Relaxed point defects in NiAl10O17Na2 (R-3m)

Each is one defect in a periodic cell, named by the atoms that it adds and removes. Nearby atoms may have rearranged, and its site needn't be the most stable one. Unless it was free, the lattice is the bulk crystal's, which may come from another functional.

One interstitial He atom (Al40HeNa8Ni4O68), relaxed in r2SCAN with the lattice free:
121
Lattice="-11.26 -0.0001 0.0001 16.8899 -9.7533 -0.025 2.8149 1.6539 11.1183" pbc="T T T"
Ni 8.44 -4.879 -0.009
Al 5.626 -6.506 0.567
Al 11.249 -6.5 0.574
Al -2.824 -1.626 0.58
Al 2.808 -1.626 0.578
O 5.628 -8.171 1.208
O 11.247 -8.17 1.209
O 8.436 -8.115 1.207
O 14.068 -8.145 1.197
O 1.434 -5.67 1.214
O 4.183 -5.671 1.21
O 7.062 -5.674 1.229
O 9.81 -5.674 1.233
O -2.822 -3.29 1.225
O -0.002 -3.254 1.218
O 2.807 -3.289 1.231
O 5.617 -3.25 1.221
O -7.006 -0.803 1.228
O -4.261 -0.796 1.239
O -1.384 -0.794 1.232
O 1.361 -0.801 1.221
Al 12.659 -8.956 2.347
Al 15.476 -8.956 2.345
Al 7.02 -8.937 2.332
Al 9.854 -8.936 2.333
Al 2.808 -6.507 2.329
Al 8.436 -6.502 2.388
Al -1.418 -4.072 2.355
Al 1.406 -4.074 2.36
Al 4.209 -4.073 2.359
Al 7.032 -4.071 2.354
Al -5.643 -1.626 2.367
Al -0.002 -1.626 2.359
O 4.153 -7.362 3.277
O 7.077 -7.361 3.336
O 9.796 -7.361 3.336
O 12.723 -7.362 3.278
O 2.808 -4.893 3.251
O 8.436 -4.869 3.26
O -0.009 -4.814 3.316
O 5.624 -4.814 3.313
O -4.296 -2.48 3.319
O -1.348 -2.479 3.315
O 1.347 -2.482 3.335
O 4.267 -2.483 3.342
O -5.642 -0.007 3.269
O -0.003 -0.009 3.265
O -8.453 0.059 3.271
O -2.822 0.054 3.359
Al 5.601 -6.508 3.849
Al 11.273 -6.51 3.85
Al 2.805 -1.613 3.85
Al -2.821 -1.65 3.862
Na 8.442 -8.485 5.193
Na 14.073 -7.994 5.154
Na 0.022 -3.252 5.168
Na 5.6 -3.265 5.17
O 5.408 -6.481 5.535
He 8.419 -6.487 5.536
O 11.457 -6.491 5.536
O 2.792 -1.404 5.54
O -2.816 -1.815 5.557
Na 2.811 -4.981 5.917
Na 8.446 -4.489 5.879
Na -5.606 0.043 5.927
Na -0.028 0.029 5.929
Al 5.601 -6.464 7.221
Al 11.273 -6.465 7.223
Al -2.821 -1.607 7.247
Al 2.805 -1.57 7.235
O 7.078 -5.614 7.735
O 9.797 -5.613 7.736
O 2.807 -3.275 7.737
O 11.251 -8.16 7.758
O 16.883 -8.16 7.755
O 8.438 -8.105 7.812
O 14.066 -8.081 7.821
O 4.152 -5.612 7.795
O 12.722 -5.612 7.794
O 8.438 -3.28 7.825
O -0.012 -3.212 7.831
O 5.626 -3.214 7.828
O -4.282 -0.738 7.756
O -1.362 -0.739 7.76
O 1.333 -0.742 7.784
O 4.281 -0.741 7.776
Al 8.438 -6.473 8.684
Al 14.066 -6.467 8.743
Al 1.398 -4.018 8.726
Al 4.216 -4.018 8.725
Al 7.02 -4.038 8.738
Al 9.854 -4.037 8.74
Al -0.014 -1.595 8.737
Al 5.628 -1.594 8.729
Al -7.047 0.85 8.743
Al -4.225 0.853 8.738
Al -1.421 0.853 8.736
Al 1.402 0.851 8.742
O 7.064 -7.3 9.839
O 9.812 -7.3 9.843
O 12.691 -7.303 9.862
O 15.441 -7.304 9.857
O 8.438 -4.859 9.864
O 2.806 -4.829 9.875
O 5.628 -4.804 9.863
O 11.247 -4.803 9.864
O -1.377 -2.42 9.876
O 1.369 -2.427 9.865
O 4.246 -2.424 9.858
O 6.991 -2.418 9.869
O -5.632 0.03 9.876
O -0.013 0.033 9.879
O -2.822 0.068 9.865
O 2.807 0.069 9.872
Al 5.626 -6.474 10.498
Al 11.248 -6.468 10.505
Al -2.824 -1.595 10.519
Al 2.808 -1.595 10.516
Ni 8.435 -8.095 11.08
Ni 5.62 -3.216 11.1
Ni -2.82 1.649 11.115
